Relaxed point defects in MgHg2Cd2Te5 (I-4m2)

Each is one defect in a periodic cell, named by the atoms that it adds and removes. Nearby atoms may have rearranged, and its site needn't be the most stable one. Unless it was free, the lattice is the bulk crystal's, which may come from another functional.

One interstitial F atom (Cd16FHg16Mg8Te40), relaxed in r2SCAN+rVV10 with the lattice free:
81
Lattice="-9.2318 0 0 0 -9.1443 0 0 0 32.5688" pbc="T T T"
Te -4.614 -6.861 1.562
Te -0.01 -6.861 1.562
Te -4.614 -2.304 1.562
Te -0.01 -2.304 1.562
Cd -6.928 -6.865 3.186
Cd -2.312 -6.862 3.207
Cd -6.928 -2.3 3.186
Cd -2.312 -2.304 3.207
Te -6.928 -4.583 4.835
Te -6.928 -0.011 4.824
Te -2.312 -0.011 4.845
Te -2.312 -4.583 4.862
Hg -9.224 -4.583 6.487
Hg -4.631 -4.583 6.487
Hg -9.227 -0.011 6.473
Hg -4.629 -0.011 6.473
Te -9.219 -6.874 8.126
Te -4.637 -6.874 8.126
Te -9.219 -2.292 8.126
Te -4.637 -2.292 8.126
Hg -2.312 -6.903 9.739
Hg -2.312 -2.262 9.739
Hg -6.928 -6.901 9.8
Hg -6.928 -2.265 9.8
Te -2.312 -4.583 11.337
Te -6.928 -4.583 11.414
Te -2.312 -0.011 11.4
Te -6.928 -0.011 11.469
Cd -4.588 -4.583 13.011
Cd -0.035 -4.583 13.011
Cd -4.596 -0.011 13.112
Cd -0.027 -0.011 13.112
Te -4.533 -6.827 14.68
Te -0.091 -6.827 14.68
Te -4.533 -2.338 14.68
Te -0.091 -2.338 14.68
F -6.928 -0.011 15.092
Mg -6.928 -7.441 16.005
Mg -6.928 -1.724 16.005
Mg -2.312 -6.826 16.328
Mg -2.312 -2.34 16.328
Te -6.928 -4.583 17.481
Te -2.312 -0.011 17.891
Te -2.312 -4.583 17.958
Te -6.928 -0.011 18.249
Cd -9.026 -4.583 19.293
Cd -4.829 -4.583 19.293
Cd -4.519 -0.011 19.648
Cd -0.105 -0.011 19.648
Te -4.609 -6.772 21.146
Te -0.014 -6.771 21.146
Te -4.609 -2.394 21.146
Te -0.014 -2.394 21.146
Hg -6.928 -6.913 22.724
Hg -6.928 -2.253 22.724
Hg -2.312 -6.728 22.766
Hg -2.312 -2.438 22.766
Te -2.312 -0.011 24.302
Te -6.928 -4.583 24.389
Te -6.928 -0.011 24.43
Te -2.312 -4.583 24.565
Hg -4.555 -0.011 25.981
Hg -0.069 -0.011 25.981
Hg -9.149 -4.583 26.086
Hg -4.706 -4.583 26.086
Te -4.624 -6.898 27.701
Te 0 -6.898 27.701
Te -4.624 -2.268 27.701
Te 0 -2.268 27.701
Cd -6.928 -6.896 29.325
Cd -2.312 -6.869 29.314
Cd -6.928 -2.27 29.325
Cd -2.312 -2.297 29.314
Te -6.928 -4.583 30.957
Te -2.312 -4.583 30.971
Te -6.928 -0.011 31.014
Te -2.312 -0.011 30.978
Mg -4.624 -4.583 32.531
Mg 0 -4.583 32.531
Mg -4.608 -0.011 32.556
Mg -0.016 -0.011 32.556
